Relaxed structures from a DFT study of Al on Hf's site in a stack of amorphous HfO2 and amorphous SiO2 between TiN(001) electrodes with 1.7 more O per nm²

They can include metastable forms and reference structures, such as a clean host or a free molecule. Learned potentials proposed many of the starting structures, and made any amorphous part.

A periodic cell (AlHf34N65O122Si24Ti65), relaxed in r2SCAN:
311
Lattice="10.79 0 0 0 10.79 0 -0.2897 2.055 31.5144" pbc="T T T"
N 3.946 1.949 0.048
N 5.553 4.423 0.025
N 0.581 7.727 0.017
N 8.873 9.412 0.041
N 2.261 10.227 0.022
N 6.401 0.297 0.05
N 8.071 2.743 0.11
Ti 3.498 4.019 0.146
N 9.716 5.279 0.082
Ti 1.017 5.699 0.144
Ti 5.133 6.496 0.148
N 7.205 6.884 0.076
Ti 2.663 8.146 0.144
N 4.702 8.554 0.063
Ti 4.325 10.631 0.077
Ti 5.978 2.337 0.167
Ti 6.431 0.267 2.149
N 8.49 0.691 2.102
Ti 10.562 1.104 2.067
N 1.826 1.521 2.077
Ti 3.873 1.917 2.131
N 5.993 2.345 2.129
Ti 8.126 2.755 2.126
N 10.143 3.181 2.091
Ti 1.387 3.543 2.133
N 3.491 4.008 2.125
N 7.646 4.83 2.112
Ti 9.681 5.255 2.127
N 0.992 5.67 2.116
Ti 3.07 6.083 2.131
N 5.157 6.503 2.13
Ti 7.26 6.926 2.13
N 9.299 7.335 2.102
Ti 0.53 7.769 2.141
N 2.648 8.167 2.116
N 6.824 8.99 2.096
Ti 8.89 9.415 2.116
N 0.164 9.83 2.07
Ti 2.218 10.279 2.12
N 4.327 10.651 2.112
Ti 5.61 4.433 2.166
Ti 4.763 8.588 2.155
N 10.552 1.11 4.233
N 3.899 1.938 4.247
Ti 5.991 2.342 4.226
N 8.065 2.762 4.249
N 1.409 3.596 4.236
Ti 3.48 4.017 4.226
N 5.572 4.426 4.248
N 9.713 5.256 4.241
Ti 1.004 5.685 4.213
Ti 5.143 6.504 4.229
N 0.583 7.756 4.234
Ti 2.657 8.159 4.233
N 4.747 8.577 4.248
Ti 6.83 8.996 4.238
N 8.893 9.406 4.232
Ti 0.167 9.826 4.234
N 2.243 10.245 4.232
Ti 4.326 10.658 4.226
N 6.409 11.059 4.243
Ti 8.482 0.697 4.298
Ti 1.829 1.523 4.28
Ti 10.127 3.176 4.287
Ti 7.652 4.832 4.282
N 3.073 6.092 4.263
N 7.233 6.913 4.257
Ti 9.303 7.327 4.285
N 5.982 2.346 6.341
Ti 1.385 3.614 6.345
N 3.477 4.025 6.336
Ti 5.562 4.443 6.329
Ti 9.714 5.263 6.343
N 5.155 6.505 6.349
Ti 0.587 7.761 6.335
Ti 4.761 8.567 6.339
Ti 8.898 9.392 6.344
Ti 2.242 10.243 6.338
Ti 6.416 11.034 6.336
N 8.479 0.684 6.373
Ti 10.555 1.089 6.381
N 1.822 1.532 6.364
Ti 3.895 1.963 6.393
Ti 8.049 2.769 6.379
N 10.12 3.179 6.399
N 7.64 4.836 6.385
N 0.995 5.687 6.37
Ti 3.088 6.092 6.416
Ti 7.219 6.913 6.402
N 9.306 7.327 6.4
N 2.67 8.172 6.361
N 6.828 8.986 6.408
N 0.178 9.822 6.383
N 4.328 10.653 6.358
Ti 8.452 0.637 8.43
Ti 1.781 1.542 8.412
Ti 5.979 2.348 8.42
N 1.374 3.641 8.446
Ti 3.45 4.068 8.396
N 5.538 4.433 8.374
N 9.719 5.246 8.433
Ti 5.158 6.521 8.435
N 4.771 8.6 8.429
N 8.923 9.389 8.429
N 2.28 10.261 8.433
Ti 4.356 10.589 8.367
N 6.386 11.044 8.449
N 3.882 1.944 8.49
Ti 10.129 3.239 8.456
Ti 7.628 4.782 8.475
Ti 0.95 5.718 8.473
Ti 9.354 7.322 8.493
N 0.594 7.757 8.451
Ti 2.669 8.215 8.466
Ti 0.208 9.758 8.5
N 10.555 1.089 8.573
N 8.046 2.745 8.598
N 3.078 6.118 8.6
N 7.235 6.901 8.576
Ti 6.835 9.044 8.581
O 5.893 2.444 10.4
O 8.495 11.435 10.444
O 7.583 4.748 10.509
O 5.18 6.475 10.542
O 2.81 8.153 10.509
O 0.5 9.889 10.495
O 1.693 1.916 10.578
Hf 3.866 2.089 10.619
O 3.15 4.062 10.573
O 1.018 5.816 10.635
O 9.239 7.081 10.586
O 7.125 8.891 10.619
O 10.102 3.046 10.672
Hf 3.241 6.191 10.801
Hf 7.179 6.767 10.782
Hf 10.589 0.971 10.989
Hf 7.798 2.731 10.993
O 3.903 10.872 11.177
Hf 1.071 3.898 11.426
Hf 2.221 9.727 11.67
Hf 7.86 10.178 12.045
Hf 10.463 6.972 12.1
O 6.79 1.176 12.478
O 1.015 11.176 12.545
O 9.312 1.169 12.609
O 4.248 2.326 12.563
O 10.534 4.972 12.711
O 2.583 5.424 12.72
O 1.357 8.037 12.668
O 9.391 8.876 12.679
O 7.926 3.537 12.902
O 7.148 6.681 12.905
O 6.076 9.57 12.989
O 5.116 4.651 13.154
Hf 4.854 11.293 13.244
O 1.592 2.959 13.293
O 4.195 7.554 13.444
O 3.069 10.317 13.671
Hf 3.489 3.783 13.814
Hf 6.828 4.863 13.941
Hf 8.055 1.801 14.098
Hf 2.439 7.054 14.062
Hf 5.979 7.923 14.135
O 10.073 6.926 14.216
Hf 1.703 1.036 14.301
O 8.207 10.425 14.397
Hf 10.373 4.817 14.728
Hf 9.692 8.97 14.688
O 3.593 1.844 14.753
O 9.768 2.861 14.925
O 5.908 11.562 14.968
O 1.489 5.538 15.147
O 0.089 10.683 15.064
O 6.634 3.204 15.275
O 5.948 6.205 15.288
O 1.743 8.438 15.433
O 8.385 5.107 15.619
O 7.874 8.214 15.561
O 4.055 4.08 15.796
O 5.264 9.062 15.766
O 8.15 1.467 16.183
O 1.288 1.987 16.239
Hf 7.04 10.263 16.209
Hf 4.881 2.089 16.305
O 3.367 6.902 16.306
Hf 10.178 1.167 16.54
Hf 3.408 9.173 16.562
O 10.222 8.024 16.697
Hf 1.246 6.867 16.847
O 3.289 11.116 16.751
O 10.491 5.492 16.863
Hf 4.892 5.627 16.853
Hf 7.909 3.365 17.032
Hf 8.532 6.725 16.964
O 8.976 10.282 17.222
O 6.048 11.555 17.486
O 5.981 3.925 17.637
O 9.799 2.837 17.675
O 6.623 6.726 17.777
Hf 2.123 1.534 18.067
O 1.56 8.607 18.084
O 6.813 9.304 18.136
O 0.462 11.087 18.098
O 3.983 2.478 18.222
O 8.53 4.934 18.358
Hf 10.289 9.268 18.405
O 4.003 9.033 18.515
Hf -0.065 4.342 18.623
O 1.476 5.836 18.637
O 4.302 6.293 18.676
O 7.43 2.214 18.97
O 1.358 3.09 19.031
O 9.087 7.443 18.982
Hf 5.602 7.94 19.086
Hf 7.095 10.953 19.245
Hf 5.626 3.044 19.408
Al 2.387 9.134 19.627
O 2.741 11.024 19.829
O 9.051 10.325 19.956
Hf 2.832 5.917 20.116
Hf 8.285 5.949 20.145
O 5.358 11.878 20.082
O 0.54 9.299 20.299
O 6.903 4.295 20.605
O 4.435 4.579 20.619
O 10.048 4.765 20.568
O 6.194 6.675 20.646
O 2.965 7.768 20.585
O 6.376 9.375 20.599
Si 3.938 11.506 20.834
Si 10.127 10.007 21.169
Si 5.762 5.238 21.307
O 1.622 5.207 21.541
O 4.262 10.226 21.749
O 3.737 2.053 21.761
Si 0.234 4.539 21.945
O -0.126 11.312 21.914
O 8.344 6.265 22.062
Si 5.813 9.815 22.056
O 9.428 9.024 22.25
O 0.412 2.972 22.271
O 6.674 11.133 22.496
O 5.671 5.169 22.898
Si 0.504 1.545 22.987
O 10.301 5.144 23.255
O 5.779 8.749 23.265
O 2.036 11.901 23.31
Si 3.432 1.902 23.395
O 6.659 2.818 23.469
Si 8.899 5.914 23.526
O 0.743 8.455 23.633
Si 9.916 8.637 23.759
Si 6.317 12.062 23.802
O 4.704 11.907 24.03
Si 6.413 4.313 24.078
O 3.291 9.219 24.062
O 3.257 3.222 24.32
O 9.188 7.305 24.286
O 7.835 5.019 24.366
O 10.556 12.21 24.416
Si 4.72 8.575 24.48
Si 1.854 8.902 24.73
O 4.426 7.012 24.79
O 9.613 9.815 24.813
O 7.134 11.501 25.037
O 5.439 4.205 25.366
Si -0.16 10.924 25.429
O 1.309 10.23 25.459
Si 3.868 3.893 25.695
O 2.055 7.68 25.779
O 5.23 9.19 25.89
O 3.023 5.234 26.009
Si 3.378 6.784 26.032
Si 7.193 11.586 26.661
O 10.274 11.353 26.912
O 7.899 2.213 26.969
O 3.72 3.076 27.067
O 7.902 10.21 27.142
O 5.659 11.726 27.175
O 4.09 7.343 27.389
Si 4.977 8.715 27.446
O 8.246 4.817 27.59
O 8.707 7.506 27.616
O 1.709 12.402 27.656
O 10.208 3.008 27.829
Si 8.609 3.273 27.978
Si 0.127 12.351 28.023
Si 7.95 8.894 28.113
O 6.366 8.482 28.194
Si 2.844 2.538 28.337
O 4.201 9.885 28.283
Si 8.566 6.129 28.528
Si 5.028 11.278 28.597
O 3.959 12.404 29.177
O 2.127 3.524 29.375
O 9.829 5.65 29.445
O 8.113 2.927 29.474
O 8.712 9.304 29.473
O -0.1 11.791 29.496
O 7.369 6.499 29.562
O 6.258 11.072 29.582
Ti 1.638 3.582 31.243
Ti 8.163 2.777 31.29
Ti 9.914 5.278 31.268
Ti 8.971 9.36 31.284
Ti -0.118 11.849 31.341
Ti 7.31 6.85 31.367
Ti 6.524 11.069 31.438
N 10.291 3.196 31.508
N 1.153 5.648 31.5
N 2.786 8.141 31.497

A periodic cell (AlHf34N65O122Si24Ti65), relaxed in r2SCAN:
311
Lattice="10.79 0 0 0 10.79 0 -0.2897 2.055 31.5144" pbc="T T T"
N 6.396 0.303 0.041
N 3.94 1.952 0.037
N 5.548 4.427 0.013
N 0.577 7.73 -0.001
N 8.872 9.417 0.032
N 2.251 10.232 0.015
N 8.068 2.746 0.103
Ti 3.497 4.023 0.131
N 9.713 5.282 0.066
Ti 1.014 5.703 0.127
Ti 5.13 6.501 0.132
N 7.199 6.888 0.064
Ti 2.658 8.15 0.13
N 4.697 8.56 0.051
Ti 4.323 10.639 0.063
Ti 5.974 2.339 0.157
Ti 6.426 0.272 2.137
N 8.488 0.696 2.094
Ti 10.563 1.105 2.062
N 1.823 1.524 2.073
Ti 3.869 1.914 2.122
N 5.989 2.349 2.119
Ti 8.125 2.758 2.116
N 10.141 3.184 2.078
Ti 1.385 3.546 2.118
N 3.489 4.011 2.109
N 7.644 4.834 2.098
Ti 9.681 5.257 2.113
N 0.99 5.675 2.098
Ti 3.066 6.088 2.116
N 5.155 6.508 2.112
Ti 7.26 6.93 2.118
N 9.297 7.34 2.086
Ti 0.531 7.781 2.127
N 2.645 8.174 2.104
Ti 4.754 8.598 2.141
N 6.822 8.995 2.084
Ti 8.889 9.421 2.102
N 0.164 9.835 2.064
Ti 2.216 10.282 2.1
N 4.322 10.655 2.108
Ti 5.607 4.435 2.151
N 10.551 1.115 4.227
N 3.897 1.94 4.241
Ti 5.987 2.344 4.214
N 8.063 2.767 4.238
N 1.409 3.598 4.219
Ti 3.48 4.016 4.214
N 5.572 4.429 4.231
N 9.712 5.261 4.223
Ti 1.004 5.688 4.199
N 3.074 6.095 4.235
Ti 5.145 6.508 4.215
N 7.235 6.918 4.238
N 0.583 7.762 4.218
Ti 2.655 8.171 4.222
N 4.748 8.583 4.233
Ti 6.832 9.005 4.215
N 8.891 9.412 4.216
Ti 0.169 9.837 4.245
N 2.242 10.252 4.243
Ti 4.322 10.662 4.235
N 6.409 11.065 4.235
Ti 8.479 0.7 4.288
Ti 1.832 1.522 4.287
Ti 10.129 3.178 4.27
Ti 7.652 4.837 4.263
Ti 9.303 7.336 4.264
N 5.982 2.349 6.335
Ti 1.383 3.611 6.33
N 3.481 4.026 6.315
Ti 5.575 4.441 6.308
Ti 9.707 5.266 6.319
N 0.996 5.69 6.34
N 5.162 6.508 6.324
Ti 0.582 7.765 6.314
N 2.673 8.177 6.33
Ti 4.776 8.577 6.319
Ti 8.896 9.403 6.329
Ti 6.413 11.043 6.332
N 8.477 0.694 6.372
Ti 10.553 1.104 6.37
N 1.823 1.533 6.373
Ti 3.898 1.96 6.388
Ti 8.05 2.776 6.366
N 10.119 3.185 6.387
N 7.642 4.843 6.371
Ti 3.094 6.101 6.372
Ti 7.225 6.919 6.372
N 9.307 7.334 6.379
N 6.833 8.993 6.39
N 0.174 9.832 6.372
Ti 2.244 10.245 6.388
N 4.329 10.657 6.353
Ti 8.44 0.66 8.443
Ti 1.779 1.588 8.43
Ti 5.974 2.368 8.416
Ti 10.124 3.242 8.448
N 1.374 3.645 8.425
Ti 3.465 4.057 8.366
N 5.549 4.434 8.357
N 9.72 5.254 8.409
Ti 0.949 5.715 8.433
Ti 5.196 6.519 8.395
N 0.595 7.766 8.424
Ti 2.686 8.18 8.402
N 4.8 8.6 8.383
N 8.905 9.4 8.415
Ti 4.395 10.598 8.354
N 3.889 1.946 8.511
Ti 7.637 4.793 8.47
N 3.094 6.109 8.516
Ti 9.343 7.32 8.481
Ti 0.148 9.77 8.46
N 6.393 11.052 8.453
N 10.55 1.118 8.552
N 8.046 2.759 8.587
N 7.242 6.909 8.564
Ti 6.859 9.042 8.603
N 2.294 10.252 8.669
O 5.899 2.467 10.422
O 2.983 8.127 10.379
O 8.486 0.7 10.471
O 3.166 4.065 10.497
O 7.598 4.757 10.504
O 1.047 5.848 10.533
O 5.219 6.445 10.509
O 9.221 7.11 10.53
O 0.23 9.909 10.452
O 1.705 1.933 10.566
O 7.111 8.897 10.64
Hf 3.894 2.127 10.682
O 10.11 3.072 10.682
Hf 3.278 6.162 10.711
Hf 7.197 6.769 10.832
Hf 7.796 2.748 11.015
Hf 2.196 9.827 11.041
Hf 10.592 1.022 11.051
O 3.95 10.918 11.282
Hf 1.08 3.982 11.412
Hf 10.544 7.124 11.991
Hf 7.861 10.189 12.097
O 1.476 8.226 12.288
O 6.814 1.203 12.538
O 1.271 11.137 12.454
O 4.129 2.404 12.633
O 10.558 5.104 12.63
O 2.654 5.498 12.571
O 9.388 1.134 12.653
O 9.335 8.823 12.71
O 7.953 3.514 12.931
O 7.12 6.66 12.926
O 6.069 9.575 13.06
Hf 4.867 11.375 13.341
O 1.474 3.141 13.38
O 5.171 4.697 13.55
O 4.187 7.551 13.736
Hf 2.268 7.223 13.849
Hf 3.427 3.993 14.032
Hf 7.027 4.847 14.097
O -0.053 7.19 14.068
Hf 8.125 1.796 14.167
Hf 6.028 7.922 14.175
O 3.266 10.4 14.224
Hf 1.782 1.03 14.264
O 8.223 10.448 14.36
Hf -0.114 4.545 14.616
Hf 9.804 8.945 14.741
O 3.576 2.042 14.852
O 9.93 2.704 14.893
O 1.874 5.486 14.954
O 0.228 10.63 14.964
O 5.942 11.669 15.06
O 8.835 5.396 15.167
O 6.943 3.308 15.509
O 7.927 8.234 15.485
O 1.861 8.374 15.464
O 6.382 6.229 15.64
O 5.421 9.085 15.82
O 4.11 4.124 16.027
O 8.299 1.331 16.2
Hf 7.138 10.286 16.23
O 1.369 1.901 16.279
Hf 3.516 9.211 16.405
Hf 4.817 2.118 16.457
O 3.535 6.946 16.529
Hf 10.31 11.837 16.515
O 10.254 7.642 16.608
O 0.182 4.987 16.654
Hf 8.379 6.62 16.746
Hf 1.431 6.684 16.783
O 9.226 9.992 16.87
O 3.539 11.186 16.913
Hf 5 5.628 17.017
Hf 7.801 2.907 17.464
O 6.356 11.846 17.564
O 9.776 2.551 17.849
O 5.952 3.857 17.858
O 1.501 8.445 18.044
Hf 2.138 1.42 18.142
O 8.62 4.829 18.084
O 0.538 10.929 18.055
O 6.756 6.683 18.18
O 6.81 9.43 18.173
Hf 10.312 9.021 18.297
O 3.926 2.494 18.368
Hf -0.001 4.188 18.507
O 3.963 9.017 18.471
O 1.481 5.774 18.65
O 4.347 6.234 18.808
O 9.145 7.398 18.904
O 1.368 2.967 19.093
Hf 5.515 7.975 19.213
O 7.395 2.248 19.417
Hf 7.073 10.962 19.426
Al 2.322 9.08 19.545
Hf 5.436 3.056 19.623
Hf 8.276 5.887 19.915
O 9.044 10.341 19.854
O 2.679 10.939 19.887
O 5.255 11.793 20.089
Hf 2.779 5.929 20.157
O 0.497 9.23 20.218
O 9.991 4.719 20.423
O 6.734 4.553 20.509
O 2.878 7.789 20.576
O 4.305 4.529 20.746
O 6.386 9.373 20.674
Si 3.876 11.414 20.884
O 5.674 6.91 20.952
Si 10.131 10.017 21.057
Si 5.593 5.373 21.364
O 1.528 5.205 21.524
O 3.722 2.004 21.768
Si 0.128 4.529 21.841
O 8.226 6.314 21.84
O 4.234 10.157 21.811
O -0.055 11.304 21.791
Si 5.79 9.785 22.129
O 0.302 2.976 22.232
O 9.407 9.102 22.183
O 6.631 11.139 22.508
Si 0.456 1.543 22.921
O 5.551 5.129 22.94
O 10.154 5.183 23.095
Si 8.762 5.97 23.326
O 1.987 11.959 23.322
Si 3.402 1.918 23.409
O 5.784 8.775 23.375
O 6.62 2.811 23.474
O 0.68 8.412 23.624
Si 9.855 8.654 23.684
Si 6.275 12.061 23.818
Si 6.361 4.309 24.074
O 9.044 7.342 24.118
O 3.24 9.177 24.069
O 4.661 11.903 24.052
O 7.769 5.066 24.244
O 3.259 3.247 24.324
O 10.469 12.159 24.327
Si 4.673 8.575 24.535
Si 1.792 8.863 24.718
O 9.554 9.786 24.792
O 4.407 7.011 24.858
O 7.092 11.494 25.049
O 5.442 4.193 25.405
O 1.253 10.21 25.418
Si -0.216 10.906 25.377
Si 3.864 3.895 25.714
O 2.001 7.656 25.787
O 5.137 9.216 25.948
O 3.012 5.225 26.058
Si 3.334 6.782 26.077
Si 7.157 11.579 26.671
O 10.248 11.368 26.86
O 7.866 2.204 26.978
O 3.706 3.054 27.071
O 7.87 10.205 27.147
O 5.622 11.717 27.188
O 4.017 7.357 27.446
Si 4.92 8.719 27.496
O 8.228 4.811 27.578
O 8.671 7.503 27.604
O 1.693 12.387 27.658
O 10.19 3.002 27.81
Si 8.592 3.269 27.967
Si 0.103 12.34 27.992
Si 7.915 8.886 28.112
O 6.328 8.478 28.21
Si 2.823 2.531 28.337
O 4.172 9.89 28.357
Si 8.546 6.124 28.513
Si 5.01 11.284 28.621
O 3.943 12.416 29.198
O 2.103 3.526 29.366
O 9.815 5.651 29.428
O 8.109 2.934 29.47
O 8.693 9.294 29.464
O -0.129 11.78 29.468
O 7.355 6.49 29.555
O 6.261 11.089 29.581
Ti 1.628 3.586 31.228
Ti 8.16 2.783 31.282
Ti 9.907 5.282 31.25
Ti 8.967 9.36 31.271
Ti -0.127 11.853 31.312
Ti 7.303 6.854 31.356
Ti 6.521 11.075 31.436
N 10.288 3.196 31.495
N 1.146 5.651 31.488
N 2.783 8.144 31.483

A periodic cell (Hf35N65O122Si24Ti65), relaxed in r2SCAN:
311
Lattice="10.79 0 0 0 10.79 0 -0.2897 2.055 31.5144" pbc="T T T"
N 6.387 0.293 0.04
N 3.935 1.943 0.042
N 5.539 4.417 0.013
N 0.569 7.722 -0.001
N 4.689 8.551 0.05
N 8.864 9.41 0.029
N 2.246 10.222 0.025
N 8.061 2.741 0.098
Ti 3.49 4.014 0.135
N 9.703 5.275 0.066
Ti 1.006 5.693 0.129
Ti 5.121 6.491 0.136
N 7.189 6.879 0.062
Ti 2.65 8.142 0.134
Ti 4.315 10.631 0.071
Ti 5.965 2.33 0.159
Ti 6.419 0.263 2.137
N 8.479 0.687 2.092
Ti 10.552 1.097 2.07
N 1.816 1.514 2.074
Ti 3.865 1.905 2.124
N 5.982 2.338 2.122
Ti 8.114 2.748 2.113
N 10.132 3.175 2.079
Ti 1.375 3.538 2.121
N 3.48 4.001 2.112
N 7.635 4.824 2.098
Ti 9.671 5.247 2.115
N 0.981 5.665 2.099
Ti 3.058 6.078 2.117
N 5.146 6.497 2.113
Ti 7.25 6.921 2.114
N 9.288 7.331 2.083
Ti 0.523 7.771 2.127
N 2.637 8.163 2.107
Ti 4.747 8.588 2.144
N 6.814 8.986 2.085
Ti 8.879 9.41 2.103
N 0.156 9.826 2.065
Ti 2.209 10.271 2.103
N 4.315 10.645 2.112
Ti 5.6 4.425 2.154
N 10.543 1.105 4.228
N 3.89 1.929 4.247
Ti 5.979 2.331 4.215
N 8.054 2.756 4.24
N 1.4 3.586 4.221
Ti 3.472 4.003 4.215
N 5.563 4.418 4.232
N 9.704 5.249 4.221
Ti 0.998 5.674 4.2
N 3.067 6.082 4.237
Ti 5.137 6.496 4.21
N 7.226 6.906 4.237
N 0.575 7.75 4.216
Ti 2.647 8.159 4.222
N 4.74 8.572 4.233
Ti 6.823 8.993 4.219
N 8.883 9.402 4.214
Ti 0.161 9.827 4.245
N 2.235 10.24 4.247
Ti 4.314 10.651 4.236
N 6.4 11.053 4.236
Ti 8.469 0.689 4.287
Ti 1.825 1.513 4.284
Ti 10.12 3.167 4.272
Ti 7.642 4.826 4.263
Ti 9.295 7.324 4.259
N 5.972 2.336 6.336
Ti 1.376 3.597 6.333
N 3.472 4.011 6.317
Ti 5.564 4.425 6.307
Ti 9.699 5.253 6.313
N 0.989 5.675 6.336
N 5.154 6.495 6.318
Ti 0.579 7.753 6.311
N 2.666 8.162 6.326
Ti 4.762 8.565 6.316
Ti 8.893 9.391 6.323
Ti 6.402 11.034 6.335
N 8.468 0.681 6.369
Ti 10.545 1.091 6.367
N 1.815 1.52 6.37
Ti 3.89 1.943 6.4
Ti 8.038 2.764 6.38
N 10.111 3.172 6.382
N 7.633 4.829 6.362
Ti 3.09 6.088 6.377
Ti 7.213 6.902 6.379
N 9.3 7.321 6.371
N 6.825 8.982 6.385
N 0.167 9.819 6.367
Ti 2.237 10.231 6.396
N 4.321 10.643 6.357
Ti 8.431 0.641 8.432
Ti 1.772 1.575 8.425
Ti 5.95 2.35 8.414
Ti 10.119 3.228 8.43
N 1.366 3.63 8.445
Ti 3.459 4.034 8.363
N 5.54 4.42 8.361
Ti 7.625 4.785 8.447
N 9.713 5.24 8.404
Ti 0.94 5.701 8.418
Ti 5.187 6.506 8.388
N 0.591 7.749 8.422
Ti 2.68 8.157 8.394
N 4.789 8.581 8.385
N 8.902 9.387 8.407
Ti 0.136 9.753 8.447
Ti 4.392 10.579 8.364
N 3.874 1.925 8.524
N 3.086 6.089 8.508
Ti 9.347 7.308 8.461
N 6.385 11.042 8.46
N 10.544 1.101 8.556
N 8.032 2.745 8.601
N 7.241 6.896 8.555
Ti 6.855 9.028 8.554
N 2.285 10.232 8.686
O 2.963 8.094 10.395
O 8.503 0.689 10.471
O 5.861 2.468 10.46
O 7.601 4.753 10.5
O 1.042 5.834 10.542
O 5.216 6.446 10.52
O 9.24 7.102 10.532
O 0.207 9.879 10.46
O 1.692 1.912 10.565
O 3.149 4.036 10.552
O 7.144 8.889 10.624
Hf 3.873 2.103 10.682
O 10.099 3.05 10.68
Hf 3.282 6.133 10.676
Hf 7.2 6.769 10.77
Hf 7.782 2.757 10.93
Hf 10.604 0.993 11.024
Hf 2.194 9.808 10.989
O 3.986 10.853 11.239
Hf 1.044 3.955 11.355
Hf 10.551 7.09 11.982
Hf 7.917 10.147 12.048
O 1.457 8.233 12.315
O 1.338 11.116 12.448
O 6.84 1.137 12.519
O 10.555 5.081 12.619
O 2.703 5.578 12.601
O 9.453 1.035 12.669
O 4.001 2.221 12.703
O 9.362 8.785 12.733
O 7.988 3.45 12.889
O 7.116 6.607 12.89
O 6.114 9.499 12.998
Hf 4.951 11.246 13.22
O 1.469 3.164 13.361
O 5.179 4.555 13.366
Hf 2.262 7.223 13.845
O 4.173 7.656 13.941
Hf 3.42 4.007 13.991
Hf 6.993 4.786 13.991
Hf 8.198 1.756 14.116
O -0.053 7.133 14.107
Hf 1.814 1.082 14.226
Hf 6.104 7.882 14.167
O 3.333 10.414 14.306
O 8.234 10.415 14.37
Hf -0.085 4.532 14.591
Hf 9.855 8.935 14.734
O 9.952 2.695 14.867
O 3.472 2.159 14.995
O 1.891 5.477 14.97
O 0.253 10.662 14.95
O 5.911 11.64 15.014
O 8.805 5.292 15.132
O 7.978 8.189 15.435
O 6.883 3.25 15.464
O 6.369 6.182 15.504
O 1.787 8.392 15.492
O 5.52 9.072 15.816
O 4.223 4.246 15.919
O 8.338 1.341 16.176
Hf 3.567 9.28 16.168
Hf 7.159 10.313 16.203
O 1.343 1.93 16.269
Hf 4.928 2.236 16.34
Hf 10.346 11.809 16.53
Hf 8.398 6.548 16.649
O 3.507 7.023 16.57
O 0.157 5.009 16.651
O 10.211 7.614 16.695
Hf 1.418 6.69 16.774
O 9.247 9.988 16.884
O 3.54 11.129 16.939
Hf 5.009 5.735 16.965
Hf 7.864 2.955 17.398
O 6.365 11.882 17.53
O 9.818 2.574 17.827
O 6.045 3.966 17.79
O 6.737 6.77 17.928
Hf 2.207 1.496 18.061
O 8.655 4.887 18.135
O 0.625 10.897 18.079
O 3.994 2.584 18.25
O 1.391 8.331 18.182
O 6.867 9.475 18.161
Hf 10.232 9.015 18.359
Hf 0.017 4.208 18.514
O 4.023 9.018 18.499
O 1.54 5.734 18.629
O 4.406 6.269 18.831
O 1.428 3.023 19.078
O 9.081 7.495 19.1
Hf 5.655 7.998 19.122
O 7.452 2.284 19.327
Hf 7.038 11.034 19.394
Hf 5.53 3.14 19.518
Hf 2.376 9.154 19.695
O 8.967 10.422 19.902
O 2.679 11.255 19.947
Hf 8.324 5.911 20.027
Hf 2.84 5.789 20.129
O 5.273 11.948 20.128
O 0.358 9.252 20.351
O 10.062 4.757 20.47
O 6.874 4.429 20.584
O 6.308 9.437 20.637
O 4.444 4.564 20.738
O 6.113 6.817 20.75
O 2.954 7.636 20.736
Si 3.894 11.633 20.942
Si 9.974 10.056 21.15
Si 5.768 5.358 21.356
O 1.619 5.135 21.546
O 4.15 10.236 21.72
O 3.763 2.137 21.908
Si 0.186 4.531 21.887
O -0.17 11.315 21.889
O 8.332 6.246 21.955
Si 5.708 9.833 22.089
O 0.303 2.969 22.252
O 9.238 9.134 22.26
O 6.533 11.17 22.524
O 5.658 5.241 22.942
Si 0.425 1.553 22.976
O 10.275 5.189 23.184
O 5.674 8.76 23.278
O 1.969 11.953 23.319
Si 8.852 5.922 23.44
Si 3.366 1.934 23.511
O 6.53 2.833 23.506
O 0.616 8.487 23.579
Si 9.786 8.677 23.733
Si 6.215 12.077 23.86
O 3.179 9.192 24.016
Si 6.371 4.345 24.105
O 4.61 11.884 24.134
O 9.074 7.321 24.21
O 7.832 4.998 24.31
O 3.204 3.243 24.433
O 10.465 12.198 24.396
Si 4.608 8.582 24.491
Si 1.738 8.889 24.687
O 4.333 7.024 24.818
O 9.521 9.813 24.842
O 7.084 11.509 25.051
O 5.407 4.278 25.404
O 1.232 10.227 25.421
Si 10.554 10.926 25.426
O 1.934 7.665 25.735
Si 3.848 3.942 25.776
O 5.106 9.231 25.885
O 2.962 5.255 26.084
Si 3.274 6.812 26.055
Si 7.156 11.596 26.68
O 10.251 11.37 26.912
O 7.874 2.22 26.965
O 3.744 3.123 27.144
O 7.86 10.216 27.145
O 5.621 11.745 27.189
O 3.967 7.407 27.403
Si 4.899 8.749 27.449
O 8.215 4.819 27.58
O 8.661 7.508 27.598
O 1.702 12.436 27.638
O 10.188 3.021 27.815
Si 8.589 3.279 27.975
Si 0.118 12.371 28.015
O 6.306 8.479 28.15
Si 7.898 8.889 28.108
O 4.158 9.918 28.311
Si 2.823 2.556 28.369
Si 8.535 6.133 28.518
Si 5.004 11.298 28.62
O 3.934 12.418 29.211
O 2.083 3.533 29.393
O 9.802 5.654 29.429
O 8.099 2.926 29.468
O 7.339 6.507 29.549
O 8.667 9.293 29.463
O -0.097 11.801 29.484
O 6.25 11.075 29.576
Ti 8.155 2.773 31.287
Ti 1.612 3.582 31.268
Ti 9.894 5.276 31.255
Ti 8.957 9.354 31.276
Ti -0.132 11.848 31.332
Ti 7.294 6.849 31.361
Ti 6.51 11.067 31.44
N 10.277 3.191 31.499
N 1.136 5.645 31.495
N 2.773 8.135 31.483
